Relaxed structures from a DFT study of an O vacancy near the interface of amorphous HfO2 on amorphous Al2O3

They can include metastable forms and reference structures, such as a clean host or a free molecule. Learned potentials proposed many of the starting structures, and made any amorphous part.

A periodic cell (Al52Hf40O157), relaxed in r2SCAN:
249
Lattice="11 0 0 0 11 0 0 0 23.3476" pbc="T T T"
Al 3.311 7.075 0.003
O 0.766 4.516 0.105
Hf 0.081 6.573 0.233
Hf 1.255 9.492 0.252
O 2.368 0.218 0.381
O 9.667 3.122 0.447
O 3.757 5.369 0.515
O 7.122 7.358 0.537
Hf 4.581 2.338 0.628
Hf 8.191 1.86 0.764
Hf 4.761 9.72 0.822
O 1.791 7.599 1.158
O 10.114 8.241 1.164
Hf 8.143 8.979 1.186
O 4.496 7.663 1.276
O 7.576 5.08 1.465
O 8.561 10.991 1.459
O 0.894 1.887 1.611
Hf 5.488 5.8 1.809
O 5.231 3.8 1.968
O 10.29 5.666 1.971
O 6.343 9.736 1.969
Hf 0.154 3.774 2.092
O 0.872 9.94 2.27
O 3.451 9.869 2.272
O 4.016 1.583 2.42
Hf 2.218 0.572 2.564
O 7.291 1.907 2.62
Hf 3.026 7.948 3.04
O 1.719 4.332 3.071
Hf 8.536 5.309 3.199
Hf 10.745 8.385 3.157
O 8.534 9.062 3.238
O 4.043 6.224 3.402
Hf 7.447 0.015 3.487
O 9.662 3.548 3.465
O 6.727 6.479 3.455
Hf 5.62 2.583 3.645
O 1.293 7.272 3.719
O 9.537 6.941 4.169
O 7.217 4.043 4.312
O 9.174 0.731 4.497
O 1.636 0.929 4.455
Hf 2.728 5.024 4.63
O 4.558 4.016 4.691
O 3.39 8.838 4.747
Hf 7.613 7.94 4.78
O 10.896 9.297 4.909
Hf 8.625 2.645 5.075
O 6.846 9.879 5.247
O 6.744 1.672 5.254
Hf 10.97 0.217 5.42
Hf 5.755 5.573 5.538
O 2.06 3.394 5.667
O 5.756 7.657 5.666
O 7.756 6.127 5.833
O 4.36 0.495 5.878
O 1.359 5.95 5.996
Hf 4.768 9.412 5.985
O 10.031 4.995 6.052
Hf 10.566 7.113 6.069
O 10.462 2.201 6.225
O 3.857 5.95 6.346
O 8.856 8.47 6.271
Hf 2.758 1.632 6.485
O 1.501 0.02 6.875
O 8.172 3.159 6.981
Hf 0.634 4.105 6.975
Hf 5.841 1.352 7.138
O 4.408 2.865 7.114
O 0.973 8.187 7.257
O 9.97 10.671 7.279
O 6.259 4.99 7.443
Hf 7.947 9.875 7.355
Hf 8.423 5.097 7.49
O 7.825 0.836 7.648
Hf 2.601 6.945 7.613
O 3.745 8.737 7.723
O 5.854 10.266 7.709
O 9.757 6.756 7.878
O 1.534 2.456 7.966
Hf 9.521 1.81 8.112
Hf 0.617 9.907 8.333
O 1.558 5.327 8.363
O 3.688 0.818 8.516
O 10.118 3.856 8.45
Hf 4.962 4.059 8.7
O 6.039 2.333 8.985
O 8.318 9.177 9.185
O 4.152 5.928 9.264
Hf 4.25 9.972 9.347
O 10.971 0.76 9.397
O 8.32 5.483 9.535
Hf 2.171 1.678 9.698
O 3.217 3.523 9.695
O 2.099 10.328 9.725
Hf 9.411 7.331 9.806
O 2.273 7.335 9.893
O 5.749 8.478 9.948
O 10.978 8.668 9.885
O 8.908 2.206 9.999
Hf 2.206 5.228 10.253
O 5.779 10.951 10.408
Hf 9.583 4.084 10.521
O 0.816 3.788 10.572
O 5.616 3.988 10.814
Hf 4.502 7.186 10.845
Hf 5.609 1.887 10.916
Hf 7.232 9.605 10.945
O 10.502 6.058 10.991
O 3.701 1.487 11.237
O 3.624 9 11.219
Hf 10.153 0.864 11.312
Hf 1.512 8.904 11.328
O 8.357 7.899 11.431
O 1.256 1.45 11.63
O 8.198 0.292 11.72
O 8.231 4.45 12.045
O 3.201 5.956 11.987
O 6.122 6.529 11.999
O 10.154 2.73 12.126
Al 6.503 4.793 12.057
O 10.96 10.112 12.083
Al 0.857 3.201 12.248
Al 2.728 1.217 12.742
O 6.454 2.08 12.733
Al 10.725 6.291 12.751
O 1.107 7.454 12.805
Al 7.474 7.369 12.927
O 6.826 9.123 12.926
O 0.611 4.792 13.119
O 2.107 10.461 13.207
Al 8.087 1.318 13.329
O 2.232 2.924 13.371
O 9.043 6.369 13.538
Al 2.72 6.605 13.608
O 4.227 0.652 13.657
O 9.796 0.727 13.655
O 6.564 4.614 13.846
Al 0.315 10.659 13.854
Al 8.351 4.544 13.957
O 3.513 8.193 13.986
Al 5.61 1.533 14.223
Al 3.551 10.013 14.25
O 8.604 2.804 14.294
O 7.004 0.452 14.531
O 4.354 5.871 14.478
Al 6.812 9.677 14.622
Al 1.501 4.09 14.686
O 6.732 7.346 14.709
O 0.832 1.194 14.888
Al 10.188 2.106 14.912
Al 4.871 7.537 15.01
Al 5.371 4.62 15.122
O 1.936 5.837 15.069
O 10.805 9.622 15.19
O 5.153 9.5 15.272
O 5.21 2.817 15.386
O 10.811 3.794 15.351
O 8.205 9.172 15.602
O 8.399 5.206 15.779
O 3.034 10.791 15.772
Al 8.194 7.296 15.866
Al 2.166 1.331 16.039
O 2.385 3.19 15.99
O 9.972 7.065 16.186
O 9.589 1.186 16.313
Al 10.227 5.181 16.423
Al 9.285 10.391 16.358
Al 0.048 8.441 16.477
O 4.308 7.346 16.685
Al 2.263 6.248 16.805
O 5.84 4.894 16.879
Al 4.342 10.303 16.972
Al 5.492 2.412 17.15
O 1.618 7.914 17.131
O 5.279 0.74 17.28
Al 7.629 4.668 17.328
O 0.712 5.488 17.344
O 7.234 2.85 17.369
O 7.364 7.185 17.481
Al 8.475 1.627 17.576
O 10.334 9.67 17.615
O 2.477 1.535 17.746
O 7.996 10.94 17.672
Al 2.535 3.378 17.776
Al 5.62 7.633 17.809
O 9.558 4.391 17.929
O 3.184 5.184 17.912
O 5.519 9.351 18.01
O 2.978 10.058 18.201
O 4.391 3.163 18.404
Al 4.902 4.984 18.459
Al 2.125 8.643 18.663
Al 6.839 10.233 18.768
O 1.155 3.52 18.935
Al 0.147 5.015 19.013
O 9.102 2.055 19.14
O 7.596 5.135 19.078
Al 2.701 0.483 19.244
O 5.367 6.587 19.184
Al 10.688 10.35 19.215
Al 7.958 6.979 19.306
O 0.857 0.603 19.536
O 9.671 6.975 19.533
Al 8.778 3.839 19.593
O 7.483 8.808 19.625
O 0.698 8.981 19.654
O 1.086 6.252 19.939
O 3.077 7.895 19.914
O 6.666 0.399 20.168
Al 1.003 2.271 20.166
O 2.753 1.958 20.282
O 5.343 4.417 20.264
O 9.421 10.738 20.347
Al 3.978 3.188 20.377
Al 8.245 1.269 20.534
O 10.229 4.27 20.513
Al 10.995 7.57 20.451
O 3.836 10.609 20.558
Al 2.673 6.29 20.738
O 7.806 3.043 20.884
Al 5.715 6.043 20.991
O 2.961 4.512 21.073
O 7.283 6.916 21.123
Al 3.99 8.854 21.141
Al 5.252 0.365 21.377
O 5.047 2.224 21.424
Al 7.212 8.668 21.37
Al 6.357 3.444 21.719
O 4.328 6.935 21.692
O 0.448 2.438 21.846
O 5.633 9.363 21.816
Al 9.541 10.597 22.099
O 0.126 8.131 22.154
O 8.502 0.997 22.279
Al 10.367 3.916 22.311
O 6.346 5.071 22.447
O 1.946 6.333 22.392
O 8.427 9.288 22.476
O 9.48 5.615 22.667
O 3.126 8.894 22.746
O 0.076 10.943 22.825
Al 2.508 4.545 22.855
O 5.117 0.456 23.212
Al 1.265 1.538 23.2
O 2.794 2.799 23.217
Al 7.78 5.868 23.163
O 6.554 2.66 23.344

A periodic cell (Al52Hf40O157), relaxed in r2SCAN:
249
Lattice="11 0 0 0 11 0 0 0 23.3476" pbc="T T T"
O 0.762 4.502 0.143
Hf 0.071 6.548 0.242
Hf 1.211 9.49 0.339
O 2.436 0.162 0.494
Hf 4.681 2.353 0.532
O 9.668 3.083 0.504
O 3.765 5.413 0.505
O 7.185 7.267 0.624
Hf 8.159 1.853 0.816
Hf 4.586 9.865 0.848
O 1.786 7.582 1.149
Hf 8.12 8.947 1.096
O 10.128 8.263 1.157
O 4.473 7.767 1.257
O 8.624 10.999 1.485
O 7.511 4.968 1.575
O 0.991 1.916 1.673
Hf 5.388 5.818 1.842
O 6.349 9.805 1.766
O 5.096 3.808 2.001
O 10.216 5.656 2.012
Hf 0.084 3.758 2.136
O 4.261 1.383 2.2
O 0.974 9.816 2.386
O 3.538 9.933 2.514
O 6.986 1.725 2.585
Hf 2.354 0.69 2.726
O 1.655 4.404 3.022
Hf 2.93 8.021 3.027
Hf 10.704 8.298 3.166
O 8.474 9.023 3.169
Hf 8.444 5.256 3.323
O 3.935 6.306 3.321
Hf 7.414 10.897 3.363
O 9.545 3.467 3.509
O 6.624 6.462 3.474
Hf 5.227 2.613 3.709
O 1.242 7.15 3.695
O 9.441 6.948 4.192
O 1.337 0.898 4.448
O 7.106 3.988 4.359
O 8.981 0.578 4.48
O 4.463 4.218 4.619
Hf 2.573 5.2 4.582
Hf 7.463 7.934 4.726
O 6.374 9.761 4.712
O 3.209 8.645 4.879
O 10.794 9.168 4.965
Hf 8.389 2.526 5.065
O 6.461 1.582 5.159
Hf 10.812 0.128 5.472
O 1.902 3.537 5.55
Hf 5.692 5.56 5.627
O 7.724 6.08 5.778
O 5.729 7.595 5.813
O 4.194 0.297 6.021
O 1.291 6.061 6.046
Hf 4.638 9.303 5.998
Hf 2.656 1.65 6.069
O 10.024 5.082 6.132
Hf 10.492 7.181 6.106
O 10.295 2.1 6.18
O 8.587 8.612 6.212
O 3.785 5.92 6.423
O 1.424 0.026 6.823
O 8.09 3.175 6.927
O 4.347 2.829 7.005
Hf 0.626 4.123 7
Hf 5.659 1.25 7.179
O 0.897 8.211 7.315
O 9.905 10.633 7.389
O 7.731 0.825 7.504
O 6.244 5.016 7.509
Hf 8.396 5.113 7.492
Hf 7.928 9.84 7.575
Hf 2.531 6.958 7.651
O 5.879 10.123 7.66
O 1.595 2.44 7.828
O 3.686 8.706 7.809
O 9.568 6.926 7.871
Hf 9.428 1.802 8.085
O 10.06 3.811 8.425
O 1.494 5.329 8.394
Hf 0.642 9.946 8.352
O 3.862 0.78 8.635
Hf 4.878 4.027 8.636
O 6.003 2.352 8.928
O 4.115 5.902 9.29
O 10.988 0.819 9.365
O 8.386 9.25 9.37
Hf 4.274 9.923 9.4
O 8.354 5.479 9.546
Hf 2.213 1.656 9.59
O 3.171 3.517 9.682
O 2.121 10.341 9.739
O 2.214 7.313 9.916
Hf 9.42 7.334 9.873
O 10.981 8.688 9.913
O 8.849 2.177 9.993
O 5.789 8.447 10
Hf 2.173 5.235 10.284
O 5.848 10.938 10.404
Hf 9.569 4.052 10.519
O 0.765 3.807 10.563
O 5.609 3.981 10.791
Hf 5.613 1.885 10.877
Hf 4.536 7.132 10.859
O 10.511 6.053 11.014
Hf 7.237 9.604 11.063
O 3.724 1.498 11.229
O 3.633 8.952 11.222
Hf 10.188 0.84 11.288
Hf 1.516 8.885 11.339
O 8.361 7.867 11.497
O 1.285 1.453 11.571
O 8.239 0.268 11.768
O 3.201 5.95 12
O 6.13 6.486 12.029
O 10.156 2.689 12.114
O 8.237 4.428 12.055
Al 6.503 4.742 12.063
O 10.979 10.114 12.101
Al 0.863 3.174 12.223
Al 2.743 1.209 12.71
O 6.475 2.078 12.701
Al 10.734 6.27 12.773
O 1.109 7.446 12.823
Al 7.472 7.322 12.976
O 6.817 9.088 12.998
O 0.624 4.768 13.11
O 2.125 10.462 13.215
Al 8.123 1.322 13.331
O 2.236 2.905 13.357
O 4.257 0.636 13.627
O 9.056 6.332 13.567
Al 2.73 6.606 13.618
O 9.818 0.72 13.69
O 6.566 4.57 13.86
Al 0.333 10.661 13.873
Al 8.358 4.53 13.977
O 3.535 8.192 13.991
Al 5.626 1.54 14.189
O 8.627 2.798 14.304
Al 3.578 10.018 14.252
O 7.016 0.466 14.533
O 4.362 5.85 14.479
Al 1.513 4.088 14.675
O 6.74 7.291 14.741
Al 6.823 9.7 14.667
O 0.86 1.193 14.894
Al 10.216 2.103 14.921
Al 4.882 7.516 15.013
Al 5.37 4.592 15.136
O 1.941 5.839 15.068
O 10.821 9.622 15.211
O 5.169 9.492 15.301
O 5.219 2.771 15.413
O 10.83 3.795 15.355
O 8.218 9.166 15.617
O 8.416 5.189 15.799
O 3.089 10.829 15.771
Al 8.2 7.286 15.885
Al 2.192 1.35 16.034
O 2.406 3.201 15.983
O 9.974 7.062 16.209
O 9.646 1.198 16.334
Al 10.246 5.176 16.435
Al 9.309 10.402 16.362
Al 0.048 8.439 16.501
O 4.28 7.321 16.675
Al 2.293 6.257 16.805
O 5.845 4.888 16.88
Al 4.335 10.299 17.001
O 1.617 7.914 17.147
Al 5.515 2.372 17.183
Al 7.629 4.664 17.337
O 0.739 5.487 17.344
O 5.335 0.692 17.416
O 7.25 2.846 17.372
O 7.348 7.173 17.48
Al 8.516 1.648 17.576
O 10.338 9.678 17.636
O 8.005 10.972 17.623
O 2.511 1.548 17.741
Al 2.546 3.387 17.775
Al 5.598 7.608 17.801
O 9.594 4.387 17.949
O 3.196 5.169 17.91
O 5.489 9.317 18.02
O 2.946 10.068 18.195
O 4.418 3.157 18.42
Al 4.91 4.972 18.462
Al 2.107 8.653 18.679
Al 6.796 10.301 18.684
O 1.177 3.52 18.944
Al 0.174 5.016 19.015
O 9.125 2.06 19.148
O 7.614 5.139 19.075
Al 2.696 0.501 19.245
O 5.327 6.578 19.173
Al 10.688 10.37 19.236
Al 7.977 7.012 19.276
O 0.861 0.626 19.537
O 9.689 6.953 19.522
O 7.562 8.899 19.521
Al 8.814 3.853 19.598
O 0.687 8.993 19.684
O 1.101 6.258 19.94
O 3.067 7.911 19.923
O 6.688 0.432 20.133
Al 1.007 2.289 20.199
O 2.76 1.973 20.294
O 5.356 4.437 20.28
Al 3.983 3.201 20.388
O 9.454 10.791 20.398
Al 8.258 1.286 20.544
O 10.275 4.237 20.54
Al 10.996 7.563 20.459
O 3.819 10.635 20.533
Al 2.682 6.298 20.75
O 7.84 3.057 20.881
Al 5.733 6.091 20.984
O 7.253 7.01 21.015
O 2.97 4.52 21.093
Al 3.986 8.879 21.129
Al 7.228 8.751 21.243
Al 5.272 0.359 21.314
O 5.074 2.249 21.422
Al 6.38 3.497 21.666
O 4.323 6.957 21.696
O 5.642 9.388 21.695
O 0.482 2.407 21.904
Al 9.55 10.645 22.145
O 0.089 8.088 22.171
O 8.472 1.021 22.323
Al 10.382 3.871 22.347
O 6.406 5.116 22.419
O 1.938 6.328 22.401
O 8.407 9.32 22.441
O 9.465 5.548 22.711
O 3.102 8.933 22.747
Al 2.508 4.549 22.877
O 0.085 10.95 22.903
O 5.158 0.459 23.114
O 2.832 2.796 23.223
Al 1.358 1.542 23.275
O 6.608 2.744 23.317
Al 7.804 5.737 23.323
Al 3.311 7.113 23.338

A periodic cell (Al52Hf40O157, charge +1, net moment 1 μB), relaxed in r2SCAN:
249
Lattice="11 0 0 0 11 0 0 0 23.3476" pbc="T T T"
O 6.549 2.679 0.005
O 0.772 4.505 0.11
Hf 0.096 6.561 0.221
Hf 1.263 9.484 0.251
O 2.364 0.217 0.393
O 9.671 3.12 0.458
O 3.768 5.358 0.516
O 7.153 7.389 0.543
Hf 4.6 2.339 0.652
Hf 8.191 1.863 0.762
Hf 4.807 9.69 0.768
O 1.806 7.591 1.163
O 10.144 8.242 1.173
Hf 8.196 8.995 1.176
O 4.519 7.653 1.255
O 7.594 5.102 1.442
O 8.616 0.009 1.473
O 0.911 1.879 1.627
Hf 5.51 5.806 1.788
O 6.386 9.779 1.934
O 5.254 3.812 2.005
O 10.313 5.68 1.985
Hf 0.164 3.769 2.09
O 3.517 9.882 2.232
O 0.932 9.893 2.301
O 4.046 1.596 2.464
Hf 2.233 0.551 2.563
O 7.198 1.851 2.59
Hf 3.064 7.965 3.009
O 1.727 4.332 3.061
Hf 8.537 5.308 3.182
Hf 10.804 8.303 3.158
O 8.545 9.056 3.231
O 9.651 3.538 3.449
O 4.067 6.246 3.397
O 6.743 6.496 3.431
Hf 7.475 10.99 3.472
Hf 5.594 2.634 3.686
O 1.369 7.205 3.728
O 9.536 6.935 4.17
O 7.214 4.033 4.28
O 1.626 0.921 4.447
O 9.169 0.718 4.468
Hf 2.686 5.092 4.615
O 4.548 4.06 4.682
O 3.398 8.89 4.705
Hf 7.598 7.941 4.765
O 10.907 9.248 4.9
Hf 8.627 2.639 5.068
O 6.732 1.67 5.222
O 6.805 9.88 5.181
Hf 10.973 0.181 5.413
Hf 5.726 5.599 5.564
O 2.06 3.426 5.655
O 5.748 7.669 5.676
O 7.736 6.127 5.827
O 4.354 0.5 5.851
O 1.327 5.962 6.011
Hf 4.741 9.411 5.997
O 10.011 4.993 6.053
Hf 10.541 7.123 6.091
O 10.448 2.182 6.203
O 3.831 5.984 6.345
O 8.819 8.481 6.261
Hf 2.747 1.646 6.466
O 1.491 0.018 6.861
O 8.146 3.157 6.956
Hf 0.627 4.109 6.971
Hf 5.828 1.347 7.145
O 4.407 2.868 7.098
O 0.952 8.192 7.269
O 9.964 10.658 7.272
O 6.239 4.998 7.45
Hf 7.943 9.868 7.381
Hf 8.406 5.094 7.489
O 7.821 0.835 7.616
Hf 2.575 6.952 7.639
O 3.729 8.745 7.725
O 5.857 10.264 7.691
O 1.528 2.451 7.948
O 9.724 6.768 7.879
Hf 9.518 1.806 8.106
Hf 0.613 9.916 8.347
O 10.1 3.845 8.435
O 1.542 5.32 8.367
O 3.691 0.815 8.49
Hf 4.949 4.054 8.71
O 6.029 2.324 8.979
O 8.322 9.192 9.2
O 4.142 5.924 9.268
O 10.96 0.761 9.388
Hf 4.242 9.973 9.358
O 8.316 5.477 9.532
Hf 2.168 1.682 9.692
O 3.205 3.522 9.689
O 2.098 10.34 9.726
Hf 9.409 7.325 9.822
O 2.257 7.333 9.882
O 5.744 8.479 9.944
O 10.971 8.673 9.89
O 8.893 2.199 9.987
Hf 2.191 5.228 10.262
O 5.781 10.95 10.397
Hf 9.573 4.073 10.521
O 0.808 3.777 10.563
O 5.614 3.981 10.81
Hf 4.505 7.18 10.847
Hf 5.615 1.881 10.922
O 10.504 6.05 10.989
Hf 7.224 9.605 10.961
O 3.702 1.48 11.222
O 3.617 8.996 11.211
Hf 10.146 0.857 11.315
Hf 1.505 8.905 11.341
O 8.351 7.894 11.434
O 1.256 1.445 11.618
O 8.19 0.292 11.724
O 8.228 4.443 12.042
O 3.196 5.959 11.983
O 6.121 6.523 11.997
O 10.148 2.723 12.116
Al 6.5 4.785 12.06
O 10.956 10.112 12.086
Al 0.853 3.192 12.244
Al 2.729 1.211 12.734
O 6.453 2.084 12.736
Al 10.725 6.284 12.753
O 1.103 7.452 12.801
Al 7.471 7.361 12.935
O 6.82 9.118 12.932
O 0.613 4.785 13.11
O 2.106 10.459 13.206
Al 8.087 1.321 13.337
O 2.23 2.914 13.366
O 9.043 6.361 13.536
O 4.231 0.647 13.644
Al 2.725 6.602 13.611
O 9.797 0.729 13.653
O 6.562 4.612 13.849
Al 0.314 10.661 13.862
Al 8.35 4.543 13.963
O 3.516 8.193 13.984
Al 5.606 1.533 14.224
O 8.605 2.805 14.296
Al 3.553 10.013 14.251
O 7.001 0.453 14.534
O 4.354 5.868 14.476
Al 6.811 9.678 14.629
Al 1.501 4.088 14.684
O 6.733 7.342 14.712
O 0.829 1.193 14.895
Al 10.187 2.105 14.919
Al 4.871 7.535 15.012
Al 5.37 4.617 15.126
O 1.935 5.836 15.067
O 10.803 9.621 15.193
O 5.152 9.499 15.278
O 5.208 2.812 15.393
O 10.811 3.795 15.351
O 8.203 9.172 15.607
O 8.4 5.206 15.784
O 3.044 10.803 15.771
Al 8.194 7.296 15.872
Al 2.167 1.336 16.04
O 2.388 3.194 15.989
O 9.973 7.064 16.189
O 9.583 1.184 16.317
Al 10.23 5.182 16.424
Al 9.284 10.389 16.365
Al 0.048 8.44 16.478
O 4.307 7.338 16.686
Al 2.267 6.248 16.804
O 5.841 4.897 16.883
Al 4.344 10.306 16.975
O 1.617 7.912 17.132
Al 5.493 2.409 17.157
O 5.286 0.737 17.309
Al 7.63 4.67 17.333
O 0.719 5.482 17.345
O 7.232 2.853 17.373
O 7.364 7.188 17.486
Al 8.469 1.626 17.58
O 10.334 9.667 17.619
O 2.483 1.54 17.747
O 7.997 10.937 17.686
Al 2.537 3.383 17.774
Al 5.619 7.631 17.809
O 9.562 4.398 17.938
O 3.187 5.188 17.922
O 5.513 9.347 18.013
O 2.975 10.058 18.201
O 4.393 3.167 18.413
Al 4.906 4.987 18.462
Al 2.123 8.643 18.662
Al 6.826 10.237 18.771
O 1.166 3.517 18.943
Al 0.153 5.005 19.011
O 9.088 2.062 19.146
O 7.597 5.14 19.086
Al 2.701 0.483 19.239
O 5.379 6.591 19.193
Al 10.689 10.353 19.215
Al 7.952 6.984 19.308
O 0.859 0.605 19.537
Al 8.78 3.844 19.599
O 9.658 6.998 19.551
O 7.456 8.805 19.641
O 0.702 8.986 19.662
O 1.076 6.25 19.944
O 3.075 7.888 19.911
O 6.662 0.396 20.184
Al 1.012 2.268 20.172
O 2.761 1.948 20.293
O 5.349 4.421 20.273
O 9.422 10.753 20.349
Al 3.981 3.186 20.371
Al 8.235 1.277 20.537
O 10.235 4.264 20.517
Al 10.996 7.575 20.452
O 3.847 10.6 20.558
Al 2.667 6.281 20.73
O 7.812 3.055 20.904
Al 5.713 6.048 20.994
O 2.962 4.505 21.076
Al 3.988 8.848 21.136
O 7.294 6.913 21.164
Al 5.24 0.386 21.376
O 5.052 2.232 21.426
Al 7.214 8.673 21.384
Al 6.352 3.46 21.72
O 4.325 6.936 21.692
O 0.455 2.434 21.856
O 5.63 9.349 21.859
Al 9.551 10.616 22.095
O 0.138 8.128 22.162
O 8.488 1 22.29
Al 10.37 3.909 22.311
O 1.95 6.321 22.394
O 6.327 5.085 22.468
O 8.439 9.307 22.477
O 9.492 5.616 22.669
O 3.122 8.889 22.742
O 0.079 10.942 22.841
Al 2.518 4.532 22.857
Al 7.783 5.904 23.12
O 5.102 0.468 23.218
Al 1.268 1.534 23.209
O 2.813 2.791 23.238
Al 3.317 7.062 23.34

A periodic cell (Al52Hf40O157, charge +1, net moment 1 μB), relaxed in r2SCAN:
249
Lattice="11 0 0 0 11 0 0 0 23.3476" pbc="T T T"
O 6.511 2.724 0.008
O 0.745 4.47 0.137
Hf 0.085 6.523 0.227
Hf 1.209 9.443 0.253
O 2.328 0.174 0.427
O 9.62 3.092 0.485
O 3.757 5.342 0.491
O 7.243 7.294 0.618
Hf 4.594 2.331 0.667
Hf 4.762 9.7 0.719
Hf 8.114 1.859 0.791
O 1.807 7.552 1.135
Hf 8.208 8.949 1.1
O 4.516 7.661 1.2
O 10.197 8.267 1.152
O 8.645 0.022 1.487
O 0.894 1.868 1.649
O 7.533 4.978 1.55
Hf 5.418 5.789 1.828
O 6.421 9.764 1.769
O 5.135 3.808 2.05
O 10.246 5.671 2.014
Hf 0.097 3.748 2.122
O 3.584 9.906 2.278
O 4.045 1.53 2.438
O 1.011 9.793 2.353
Hf 2.228 0.54 2.579
O 6.921 1.68 2.557
O 1.665 4.354 3.046
Hf 2.993 8.02 2.955
Hf 10.759 8.242 3.168
O 8.546 9.023 3.172
Hf 8.464 5.265 3.295
O 3.968 6.306 3.314
Hf 7.497 10.908 3.366
O 9.572 3.485 3.501
O 6.658 6.468 3.459
O 1.335 7.132 3.697
Hf 5.358 2.687 3.793
O 9.481 6.937 4.197
O 7.141 3.97 4.331
O 1.516 0.917 4.429
O 9.069 0.62 4.46
Hf 2.577 5.236 4.575
O 4.489 4.255 4.655
Hf 7.492 7.944 4.713
O 3.282 8.804 4.738
O 6.441 9.788 4.703
O 10.863 9.192 4.922
Hf 8.483 2.549 5.089
O 6.569 1.596 5.194
Hf 10.924 0.15 5.448
O 1.977 3.545 5.59
Hf 5.684 5.618 5.658
O 7.724 6.098 5.788
O 5.751 7.65 5.798
O 4.267 0.373 5.964
O 1.278 6.061 6.044
Hf 4.66 9.363 5.965
O 10.016 5.081 6.134
Hf 10.48 7.189 6.122
O 10.364 2.126 6.18
O 8.642 8.612 6.191
Hf 2.732 1.712 6.25
O 3.776 6.022 6.385
O 1.471 0.048 6.838
O 8.117 3.179 6.944
Hf 0.633 4.147 6.992
O 4.397 2.861 7.058
Hf 5.738 1.274 7.19
O 0.9 8.227 7.306
O 9.957 10.641 7.337
O 7.793 0.833 7.545
O 6.242 5.035 7.521
Hf 8.396 5.119 7.504
Hf 7.969 9.849 7.554
O 5.916 10.161 7.63
Hf 2.527 6.989 7.664
O 3.686 8.752 7.764
O 1.595 2.466 7.87
O 9.572 6.926 7.882
Hf 9.488 1.812 8.101
O 10.085 3.828 8.433
O 1.508 5.343 8.391
Hf 0.652 9.956 8.364
O 3.825 0.794 8.572
Hf 4.928 4.035 8.71
O 6.037 2.333 8.965
O 4.139 5.908 9.303
O 10.992 0.81 9.375
O 8.4 9.262 9.354
Hf 4.263 9.938 9.383
Hf 2.215 1.67 9.634
O 8.359 5.481 9.554
O 3.19 3.526 9.691
O 2.13 10.36 9.745
O 2.244 7.334 9.9
Hf 9.431 7.339 9.881
O 10.997 8.691 9.913
O 8.88 2.185 9.997
O 5.782 8.459 9.976
Hf 2.187 5.24 10.281
O 5.833 10.938 10.384
Hf 9.58 4.062 10.533
O 0.79 3.8 10.566
O 5.62 3.968 10.811
Hf 5.636 1.867 10.911
Hf 4.535 7.155 10.867
O 10.521 6.053 11.016
Hf 7.232 9.606 11.047
O 3.731 1.491 11.223
O 3.639 8.977 11.221
Hf 10.174 0.852 11.309
Hf 1.521 8.901 11.358
O 8.36 7.877 11.487
O 1.288 1.451 11.584
O 8.214 0.286 11.761
O 3.199 5.958 11.993
O 6.133 6.492 12.025
O 10.168 2.705 12.125
O 8.236 4.426 12.061
Al 6.504 4.749 12.08
O 10.974 10.119 12.099
Al 0.874 3.182 12.234
Al 2.747 1.206 12.717
O 6.47 2.077 12.733
Al 10.735 6.274 12.78
O 1.107 7.452 12.819
Al 7.475 7.329 12.972
O 6.816 9.094 12.984
O 0.635 4.776 13.113
O 2.119 10.455 13.215
Al 8.107 1.314 13.352
O 2.243 2.902 13.367
O 4.258 0.624 13.617
O 9.052 6.336 13.562
Al 2.725 6.597 13.618
O 9.81 0.722 13.678
O 6.559 4.566 13.87
Al 0.324 10.659 13.878
Al 8.353 4.526 13.986
O 3.532 8.184 13.98
Al 5.616 1.525 14.21
O 8.617 2.792 14.312
Al 3.575 10.009 14.251
O 7.006 0.45 14.55
O 4.356 5.837 14.471
Al 1.506 4.091 14.684
O 6.731 7.303 14.733
Al 6.811 9.68 14.665
O 0.847 1.19 14.898
Al 10.206 2.102 14.927
Al 4.871 7.504 15.009
Al 5.356 4.579 15.142
O 1.938 5.84 15.072
O 10.808 9.618 15.207
O 5.154 9.484 15.299
O 5.201 2.754 15.431
O 10.817 3.796 15.351
O 8.205 9.161 15.624
O 8.401 5.189 15.799
O 3.089 10.839 15.766
Al 8.187 7.284 15.889
Al 2.18 1.351 16.035
O 2.394 3.201 15.989
O 9.962 7.056 16.207
O 9.623 1.192 16.337
Al 10.233 5.177 16.435
Al 9.281 10.396 16.376
Al 0.032 8.435 16.494
O 4.255 7.299 16.669
Al 2.292 6.256 16.81
O 5.827 4.886 16.884
Al 4.316 10.295 17.002
O 1.598 7.907 17.145
Al 5.501 2.358 17.199
Al 7.613 4.667 17.339
O 0.732 5.471 17.34
O 7.23 2.846 17.371
O 5.335 0.673 17.465
O 7.327 7.172 17.479
Al 8.494 1.647 17.58
O 10.318 9.664 17.634
O 7.985 10.969 17.648
O 2.509 1.544 17.742
Al 2.531 3.387 17.777
Al 5.574 7.596 17.794
O 3.182 5.167 17.935
O 9.571 4.4 17.954
O 5.452 9.3 18.007
O 2.925 10.06 18.192
O 4.404 3.15 18.43
Al 4.902 4.965 18.473
Al 2.083 8.645 18.674
Al 6.729 10.321 18.682
O 1.156 3.5 18.94
Al 0.154 4.988 19.003
O 7.581 5.141 19.082
Al 2.677 0.486 19.239
O 9.073 2.079 19.158
O 5.328 6.574 19.178
Al 10.659 10.359 19.23
Al 7.927 7.026 19.284
O 0.837 0.613 19.521
O 9.633 7.009 19.537
O 7.46 8.9 19.546
Al 8.772 3.863 19.614
O 0.671 8.993 19.688
O 1.059 6.245 19.931
O 3.045 7.883 19.906
O 6.638 0.417 20.171
Al 0.988 2.267 20.184
O 2.738 1.942 20.303
O 5.33 4.429 20.299
Al 3.962 3.179 20.376
Al 10.97 7.561 20.447
O 9.412 10.802 20.373
Al 8.203 1.294 20.541
O 10.242 4.251 20.533
O 3.823 10.601 20.537
Al 2.65 6.264 20.722
O 7.805 3.069 20.919
Al 5.72 6.073 20.987
O 7.234 7.001 21.049
O 2.93 4.484 21.074
Al 3.962 8.847 21.116
Al 7.193 8.745 21.273
Al 5.215 0.398 21.35
O 5.046 2.235 21.411
Al 6.329 3.485 21.707
O 4.298 6.924 21.678
O 5.604 9.354 21.826
O 0.429 2.401 21.877
Al 9.512 10.654 22.112
O 0.114 8.076 22.163
O 8.415 1.01 22.319
Al 10.344 3.871 22.329
O 6.381 5.117 22.448
O 1.922 6.283 22.388
O 8.407 9.316 22.434
O 9.47 5.56 22.701
O 3.081 8.884 22.72
Al 2.491 4.503 22.858
O 0.041 10.923 22.87
O 5.073 0.475 23.183
Al 1.26 1.518 23.235
O 2.794 2.762 23.247
Al 7.806 5.762 23.287
Al 3.304 7.044 23.312
